Relaxed structures: P63/mmc Re(10-10) on P-31c Ti6O(10-10)

4 cells of Re(10-10) on 1 of Ti6O(10-10), with [1-21-3] along [1-210]; the film is strained by +2.6% and −4.2% in the plane and +0.8% along its normal. The learned potential PET-MAD placed the film on the substrate, for up to three pairs of terminations. DFT then relaxed up to 6 Å on each side of the interface, with the rest of the substrate held and the rest of the film rigid, and the same atoms of each slab alone.

The interface (6 O, 40 Re and 36 Ti atoms), relaxed in r2SCAN+rVV10:
82
Lattice="5.0972 0 0 0 9.4372 0 0 0 38.4" pbc="T T F"
Ti 1.511 5.857 7.549
O 0.01 7.078 7.486
Ti 3.607 8.302 7.536
Ti 1.487 1.253 7.555
Ti 3.612 3.466 7.558
Ti 4.138 5.842 8.831
Ti 0.979 8.318 8.828
O 2.55 2.36 8.881
Ti 4.248 1.101 9.002
Ti 0.852 3.613 9.007
Ti 1.728 1.135 10.374
Ti 3.376 3.584 10.37
Ti 1.629 5.88 10.437
Ti 3.469 8.269 10.433
Ti 4.246 1.14 11.894
Ti 0.855 3.579 11.898
Ti 4.218 5.834 11.867
O 2.549 7.077 11.87
Ti 0.88 8.318 11.866
Ti 1.681 1.123 13.346
O 0 2.359 13.339
Ti 3.417 3.596 13.346
Ti 1.714 5.841 13.327
Ti 3.383 8.315 13.327
Ti 4.234 1.12 14.772
Ti 0.863 3.6 14.773
Ti 4.287 5.832 14.859
Ti 0.808 8.324 14.857
Ti 1.706 5.908 16.226
Ti 3.389 8.249 16.225
Ti 1.659 1.081 16.295
Ti 3.434 3.638 16.294
O 5.096 7.079 16.327
Ti 4.101 1.056 17.681
O 2.545 2.36 17.699
Ti 0.989 3.665 17.679
Ti 4.598 5.808 17.99
Ti 0.494 8.352 17.99
Ti 2.2 5.885 18.95
Ti 2.891 8.273 18.949
Ti 1.351 1.401 19.152
Ti 3.738 3.321 19.152
Re 4.07 0.328 20.442
Re 1.02 4.393 20.443
Re 5.085 7.074 20.475
Re 2.545 2.359 21.09
Re 3.721 4.821 21.41
Re 2.538 7.076 21.416
Re 1.368 9.335 21.409
Re 5.093 2.36 21.57
Re 0.65 5.902 22.916
Re 4.435 8.25 22.912
Re 3.19 1.097 23.184
Re 1.898 3.618 23.184
Re 0.695 1.19 23.878
Re 4.394 3.528 23.878
Re 3.245 5.934 23.874
Re 1.84 8.222 23.875
Re 5.091 7.076 25.43
Re 2.543 2.358 25.512
Re 1.269 4.742 25.477
Re 3.817 9.411 25.477
Re 1.269 0 26.29
Re 5.092 2.359 26.29
Re 3.818 4.719 26.29
Re 2.543 7.078 26.29
Re 3.178 1.177 27.882
Re 1.904 3.536 27.882
Re 0.63 5.896 27.882
Re 4.452 8.255 27.882
Re 0.631 1.178 28.713
Re 4.454 3.537 28.713
Re 3.18 5.896 28.713
Re 1.906 8.256 28.713
Re 2.542 2.355 30.294
Re 1.268 4.715 30.294
Re 5.091 7.074 30.294
Re 3.817 9.433 30.294
Re 5.087 2.357 30.965
Re 3.812 4.716 30.965
Re 2.538 7.075 30.965
Re 1.264 9.435 30.965

The slab of P-31c Ti6O(10-10) alone (6 O and 36 Ti atoms), relaxed in r2SCAN+rVV10:
42
Lattice="5.0972 0 0 0 9.4372 0 0 0 25.6" pbc="T T F"
Ti 1.487 1.253 7.039
Ti 3.612 3.466 7.041
Ti 1.511 5.857 7.032
O 0.01 7.078 6.969
Ti 3.607 8.302 7.019
Ti 4.138 5.842 8.315
Ti 0.979 8.318 8.312
O 2.55 2.36 8.364
Ti 4.248 1.101 8.485
Ti 0.852 3.613 8.49
Ti 1.728 1.135 9.858
Ti 3.376 3.584 9.854
Ti 1.629 5.88 9.92
Ti 3.469 8.269 9.917
Ti 0.88 8.318 11.349
Ti 4.246 1.14 11.378
Ti 0.855 3.579 11.382
Ti 4.218 5.834 11.351
O 2.549 7.077 11.353
Ti 1.681 1.123 12.829
O 0 2.359 12.823
Ti 3.417 3.596 12.829
Ti 1.714 5.841 12.81
Ti 3.383 8.315 12.81
Ti 4.252 1.126 14.281
Ti 0.846 3.593 14.281
Ti 4.236 5.821 14.312
Ti 0.86 8.334 14.311
O 5.096 7.078 15.704
Ti 1.743 1.131 15.796
Ti 3.352 3.587 15.796
Ti 1.658 5.864 15.76
Ti 3.438 8.292 15.759
Ti 4.257 1.137 17.198
Ti 0.837 3.581 17.197
Ti 4.265 5.891 17.21
Ti 0.83 8.266 17.209
O 2.547 2.359 17.338
Ti 1.48 1.164 18.607
Ti 3.615 3.555 18.607
Ti 1.537 5.902 18.596
Ti 3.557 8.255 18.595

The strained slab of P63/mmc Re(10-10) alone (40 Re atoms), relaxed in r2SCAN+rVV10:
40
Lattice="5.0972 0 0 0 9.4372 0 0 0 24" pbc="T T F"
Re 3.809 0 6.887
Re 2.535 2.359 6.887
Re 1.261 4.718 6.887
Re 5.084 7.077 6.887
Re 1.26 0.001 7.582
Re 5.083 2.361 7.582
Re 3.809 4.72 7.582
Re 2.534 7.079 7.582
Re 3.171 1.179 9.162
Re 1.897 3.538 9.162
Re 0.623 5.898 9.162
Re 4.446 8.257 9.162
Re 0.623 1.18 9.989
Re 4.446 3.54 9.989
Re 3.172 5.899 9.989
Re 1.898 8.258 9.989
Re 3.809 -0.001 11.587
Re 2.535 2.359 11.587
Re 1.26 4.718 11.587
Re 5.083 7.077 11.587
Re 1.261 0.001 12.406
Re 5.084 2.361 12.406
Re 3.809 4.72 12.406
Re 2.535 7.079 12.406
Re 3.17 1.178 13.997
Re 1.896 3.537 13.997
Re 0.621 5.897 13.997
Re 4.444 8.256 13.997
Re 0.623 1.179 14.829
Re 4.446 3.538 14.829
Re 3.172 5.898 14.829
Re 1.898 8.257 14.829
Re 2.534 2.356 16.409
Re 1.26 4.716 16.409
Re 5.083 7.075 16.409
Re 3.808 9.434 16.409
Re 5.078 2.358 17.08
Re 3.804 4.717 17.08
Re 2.53 7.077 17.08
Re 1.256 9.436 17.08

The interface (6 O, 40 Re and 36 Ti atoms), relaxed in r2SCAN+rVV10:
82
Lattice="5.0972 0 0 0 9.4372 0 0 0 38.4" pbc="T T F"
Ti 3.48 3.778 7.147
Ti 1.672 5.8 7.159
O 2.609 7.058 8.387
Ti 4.043 1.264 8.499
Ti 0.83 3.537 8.479
Ti 4.303 5.938 8.529
Ti 1.009 8.305 8.524
Ti 3.452 8.319 9.814
O 5.076 2.33 9.911
Ti 3.417 3.589 9.94
Ti 1.749 5.85 9.914
Ti 1.677 1.127 9.952
Ti 4.255 1.117 11.36
Ti 0.818 3.575 11.366
Ti 4.253 5.868 11.411
Ti 0.894 8.276 11.392
Ti 1.681 5.841 12.844
O 0 7.078 12.85
Ti 3.417 8.315 12.844
Ti 1.714 1.123 12.863
Ti 3.383 3.596 12.863
Ti 4.229 1.123 14.328
O 2.549 2.359 14.321
Ti 0.868 3.596 14.328
Ti 4.262 5.841 14.309
Ti 0.835 8.315 14.309
Ti 1.742 1.11 15.739
Ti 3.342 8.217 15.727
Ti 3.404 3.619 15.819
Ti 1.64 5.781 15.905
Ti 4.26 1.062 17.095
Ti 0.811 8.267 17.059
O 2.5 7.008 17.257
Ti 0.835 3.675 17.433
Ti 4.192 5.837 17.541
O 5.026 2.323 18.531
Ti 1.654 1.228 18.561
Ti 3.088 8.396 18.569
Ti 3.455 3.571 19.101
Ti 1.748 5.835 19.073
Ti 0.487 8.14 19.628
Ti 4.27 1.032 19.857
Re 4.604 5.315 20.613
Re 0.932 3.11 20.89
Re 1.974 0.518 21.015
Re 3.315 7.653 20.995
Re 3.451 2.74 21.79
Re 2.248 5.106 21.762
Re 0.856 7.296 21.916
Re 4.748 0.287 22.084
Re 0.152 4.046 23.301
Re 1.514 1.761 23.445
Re 3.984 6.405 23.431
Re 2.621 8.743 23.447
Re 2.702 4.039 24.212
Re 3.994 1.696 24.264
Re 1.457 6.381 24.281
Re 0.095 8.714 24.349
Re 2.079 0.508 25.846
Re 0.801 2.873 25.819
Re 4.621 5.214 25.828
Re 3.317 7.552 25.862
Re 4.609 0.485 26.67
Re 3.335 2.844 26.67
Re 2.061 5.204 26.67
Re 0.786 7.563 26.67
Re 1.421 1.662 28.261
Re 0.147 4.021 28.261
Re 3.97 6.38 28.261
Re 2.696 8.74 28.261
Re 3.972 1.663 29.093
Re 2.697 4.022 29.093
Re 1.423 6.381 29.093
Re 0.149 8.741 29.093
Re 2.06 0.481 30.673
Re 0.785 2.84 30.673
Re 4.608 5.2 30.673
Re 3.334 7.559 30.673
Re 4.604 0.483 31.344
Re 3.33 2.842 31.344
Re 2.055 5.201 31.344
Re 0.781 7.561 31.344

The slab of P-31c Ti6O(10-10) alone (6 O and 36 Ti atoms), relaxed in r2SCAN+rVV10:
42
Lattice="5.0972 0 0 0 9.4372 0 0 0 25.92" pbc="T T F"
Ti 3.48 3.778 6.52
Ti 1.672 5.8 6.532
O 2.609 7.058 7.761
Ti 4.043 1.264 7.872
Ti 0.83 3.537 7.852
Ti 4.303 5.938 7.902
Ti 1.009 8.305 7.898
Ti 3.452 8.319 9.188
Ti 1.677 1.127 9.325
O 5.076 2.33 9.284
Ti 3.417 3.589 9.314
Ti 1.749 5.85 9.287
Ti 4.255 1.117 10.733
Ti 0.818 3.575 10.739
Ti 4.253 5.868 10.784
Ti 0.894 8.276 10.765
Ti 1.714 1.123 12.236
Ti 3.383 3.596 12.236
Ti 1.681 5.841 12.217
O 0 7.078 12.223
Ti 3.417 8.315 12.217
Ti 4.229 1.123 13.701
O 2.549 2.359 13.695
Ti 0.868 3.596 13.701
Ti 4.262 5.841 13.682
Ti 0.835 8.315 13.682
Ti 1.695 1.131 15.125
Ti 3.425 3.568 15.162
Ti 1.705 5.849 15.184
Ti 3.394 8.318 15.191
Ti 4.255 1.143 16.64
Ti 4.267 5.866 16.575
O 2.558 7.052 16.633
Ti 0.907 3.596 16.702
Ti 0.89 8.339 16.663
Ti 3.611 3.659 18.048
Ti 1.516 5.898 17.991
Ti 1.764 1.247 18.088
Ti 3.356 8.262 18.085
O 0.046 2.336 18.152
Ti 4.212 1.05 19.372
Ti 0.939 8.515 19.413

The interface (6 O, 40 Re and 36 Ti atoms), relaxed in r2SCAN+rVV10:
82
Lattice="5.0972 0 0 0 9.4372 0 0 0 38.4" pbc="T T F"
Ti 1.55 1.122 7.364
Ti 3.567 3.595 7.354
Ti 1.479 5.871 7.371
Ti 3.621 8.279 7.368
O 2.549 7.079 8.643
Ti 4.239 1.168 8.762
Ti 0.867 3.553 8.773
Ti 4.234 5.829 8.798
Ti 0.867 8.325 8.8
Ti 1.671 1.154 10.234
O 0.001 2.357 10.247
Ti 3.424 3.561 10.231
Ti 1.718 5.87 10.189
Ti 3.385 8.292 10.182
Ti 4.266 1.119 11.687
Ti 0.836 3.599 11.683
Ti 4.242 5.859 11.708
Ti 0.86 8.296 11.712
Ti 1.714 1.123 13.175
Ti 3.383 3.596 13.175
Ti 1.681 5.841 13.156
O 0 7.078 13.162
Ti 3.417 8.315 13.156
Ti 4.219 1.122 14.571
O 2.542 2.369 14.606
Ti 0.872 3.611 14.623
Ti 4.268 5.867 14.636
Ti 0.826 8.297 14.641
Ti 1.772 1.062 16.03
Ti 3.355 3.664 16.026
Ti 3.47 8.173 16.182
Ti 1.653 5.938 16.255
Ti 4.259 1.003 17.289
Ti 0.801 3.704 17.459
O 2.619 7.119 17.766
Ti 0.903 8.267 17.801
Ti 4.272 5.886 17.909
O 5.001 2.346 18.461
Ti 3.349 3.289 18.806
Ti 1.429 1.226 18.855
Ti 3.505 8.554 19.15
Ti 1.888 5.916 19.26
Re 4.932 6.718 20.551
Re 1.186 8.922 20.725
Re 2.576 1.947 20.935
Re 3.948 4.403 20.873
Re 1.382 4.304 21.53
Re 0.037 1.998 21.612
Re 2.548 6.809 21.642
Re 3.83 9.153 21.695
Re 1.869 0.771 23.195
Re 3.187 3.16 23.227
Re 4.46 5.531 23.157
Re 0.627 7.848 23.164
Re 4.428 0.812 24.031
Re 0.641 3.156 23.989
Re 1.908 5.479 23.992
Re 3.147 7.856 24.02
Re 2.536 1.991 25.605
Re 3.83 4.347 25.601
Re 0.007 6.703 25.594
Re 1.263 9.063 25.601
Re 5.095 1.984 26.417
Re 1.272 4.343 26.417
Re 2.547 6.703 26.417
Re 3.821 9.062 26.417
Re 1.907 0.807 28.008
Re 3.181 3.167 28.008
Re 4.456 5.526 28.008
Re 0.633 7.885 28.008
Re 4.458 0.806 28.84
Re 0.635 3.166 28.84
Re 1.909 5.525 28.84
Re 3.183 7.884 28.84
Re 2.545 1.988 30.42
Re 3.82 4.348 30.42
Re 5.094 6.707 30.42
Re 1.271 9.066 30.42
Re 5.09 1.987 31.091
Re 1.267 4.346 31.091
Re 2.541 6.705 31.091
Re 3.815 9.064 31.091

The slab of P-31c Ti6O(10-10) alone (6 O and 36 Ti atoms), relaxed in r2SCAN+rVV10:
42
Lattice="5.0972 0 0 0 9.4372 0 0 0 25.6" pbc="T T F"
Ti 1.55 1.122 6.975
Ti 3.567 3.595 6.965
Ti 1.479 5.871 6.982
Ti 3.621 8.279 6.98
O 2.549 7.079 8.254
Ti 4.239 1.168 8.373
Ti 0.867 3.553 8.384
Ti 4.234 5.829 8.409
Ti 0.867 8.325 8.411
Ti 1.671 1.154 9.845
Ti 3.424 3.561 9.842
Ti 1.718 5.87 9.8
Ti 3.385 8.292 9.793
O 0.001 2.357 9.858
Ti 4.266 1.119 11.298
Ti 0.836 3.599 11.294
Ti 4.242 5.859 11.319
Ti 0.86 8.296 11.323
Ti 1.714 1.123 12.786
Ti 3.383 3.596 12.786
Ti 1.681 5.841 12.767
O 0 7.078 12.773
Ti 3.417 8.315 12.767
O 2.549 2.36 14.241
Ti 4.26 5.844 14.22
Ti 0.838 8.311 14.22
Ti 4.215 1.107 14.268
Ti 0.882 3.612 14.268
Ti 1.639 1.165 15.679
Ti 3.458 3.553 15.68
Ti 1.726 5.851 15.741
Ti 3.372 8.306 15.742
Ti 4.267 5.846 17.11
Ti 0.831 8.309 17.109
O 2.549 7.078 17.245
Ti 4.117 1.142 17.285
Ti 0.985 3.578 17.285
Ti 1.478 5.931 18.54
Ti 3.62 8.226 18.54
Ti 1.495 1.109 18.584
O 0.002 2.359 18.617
Ti 3.607 3.61 18.588
